Relaxed structures from a DFT study of these cases:
- an inhibitor layer of tris(dimethylamino)(methyl)silane (bound by SiMe(NMe2)3 + H* → SiC5H15N2* + C2H7N) on amorphous Al2O3 with 7.2 OH per nm²
- a full inhibitor layer of tris(dimethylamino)(methyl)silane (bound by SiMe(NMe2)3 + H* → SiC5H15N2* + C2H7N) on amorphous Al2O3 with 7.2 OH per nm²

They can include metastable forms and reference structures, such as a clean host or a free molecule. Learned potentials proposed many of the starting structures, and made any amorphous part.

A slab (Al36C5H28N2O61Si), relaxed in r2SCAN+rVV10 with the first 52 atoms held:
133
Lattice="10.3634 0 0 -0.0736 10.699 0 0 0 30" pbc="T T F"
H 0.559 4.656 6
H 9.607 0.713 6.199
H 5.632 10.403 6.731
O 0.467 5.129 6.829
O 9.748 10.666 6.761
H 9.216 6.821 7.071
O 5.081 10.394 7.52
H 5.85 3.325 7.611
H 1.074 0.032 7.696
O 8.667 6.339 7.703
O 9.895 2.857 7.856
O 7.309 9.059 7.923
O 7.394 1.112 8.008
O 5.21 2.731 8.013
O 2.407 3.369 8.13
Al 9.449 4.684 8.081
Al 1.776 5.05 8.104
O 2.843 6.349 8.106
Al 8.641 10.293 8.097
O 1.708 0.529 8.281
Al 1.059 2.227 8.485
Al 5.694 1.061 8.626
O 7.882 4.029 8.639
O 9.609 8.793 8.656
Al 8.473 2.212 8.85
Al 5.698 9.097 8.78
Al 8.071 7.672 8.858
O 3.776 9.044 9.201
Al 3.864 3.176 9.336
O 0.419 4.942 9.326
O 9.387 0.712 9.424
Al 3.141 7.388 9.432
O 4.031 1.361 9.509
O 6.329 7.542 9.528
Al 2.936 10.63 9.5
O 5.972 10.427 9.972
Al 6.879 4.149 10.114
O 0.801 2.328 10.245
O 5.134 4.168 10.174
Al 10.305 8.272 10.16
O 1.593 7.613 10.329
O 9.011 7.104 10.36
O 7.605 2.534 10.503
O 2.728 4.054 10.619
Al 0.226 0.58 10.739
O 4.096 6.629 10.674
Al 0.954 4.024 10.781
O 1.936 10.629 10.955
O 7.274 5.504 11.122
Al 5.875 6.843 11.183
O 9.971 9.604 11.252
Al 4.009 4.947 11.604
Al 5.902 10.132 11.649
Al 8.891 5.933 11.696
O 10.051 4.543 11.951
Al 8.03 1.811 12.08
Al 1.984 7.269 12.087
O 9.762 1.337 12.213
O 6.36 8.439 12.184
O 4.396 10.527 12.516
O 6.961 0.517 12.555
O 2.471 5.648 12.571
O 5.234 5.96 12.616
O 0.255 7.423 12.662
Al 2.549 10.381 12.696
O 4.519 3.554 12.767
Al 10.08 9.127 12.897
O 2.725 8.53 13.073
O 7.636 3.107 13.187
O 2.305 1.418 13.331
O 8.606 5.926 13.505
O 0.871 10.217 13.539
Al 0.403 1.2 13.714
Al 3.485 2.589 13.823
Al 6.012 3.306 13.785
Al 9.666 4.355 13.802
Al 7.046 8.499 13.856
O 8.795 8.625 13.958
Al 5.251 0.179 14.108
O 0.296 2.91 14.349
Al 2.261 5.365 14.318
Al 5.119 6.128 14.318
Al 9.945 7.03 14.444
O 5.049 1.886 14.506
O 0.537 5.502 14.532
H 1.233 3.252 14.663
O 2.626 3.744 14.795
O 6.482 7.134 14.794
O 6.576 9.971 14.785
O 9.41 0.912 14.938
O 6.038 4.7 14.913
O 3.493 6.579 14.87
Al 2.82 8.338 14.967
O 3.81 9.964 14.959
Al 7.63 5.623 15.084
O 0.957 8.027 15.169
O 8.647 4.141 15.337
Al 8.018 10.652 15.615
Al 9.143 2.511 15.848
O 8.843 6.738 15.937
H 3.766 10.325 15.932
H 0.905 8.077 16.134
O 7.571 1.568 16.296
H 8.555 7.587 16.33
H 2.632 1.846 16.589
H 1.633 0.385 16.682
O 2.814 8.382 16.762
O 8.444 9.448 16.793
H 6.893 1.786 16.935
H 5.336 7.779 17.025
C 2.394 0.971 17.204
O 10.07 2.508 17.298
N 3.596 0.159 17.433
H 4.867 1.823 17.41
H 9.037 9.704 17.502
H 0.135 3.322 17.564
C 4.652 0.954 18.045
H 1.946 1.336 18.133
C 5.637 7.895 18.065
H 6.588 8.442 18.073
Si 3.207 9.216 18.066
H 5.553 0.347 18.163
H 5.816 6.893 18.482
N 4.607 8.589 18.812
H 0.895 9.642 18.787
H 4.37 1.34 19.036
C 1.807 9.316 19.293
H 1.614 8.34 19.742
H 1.988 10.029 20.1
C 4.972 8.832 20.189
H 5.879 9.448 20.269
H 5.172 7.891 20.717
H 4.17 9.347 20.72
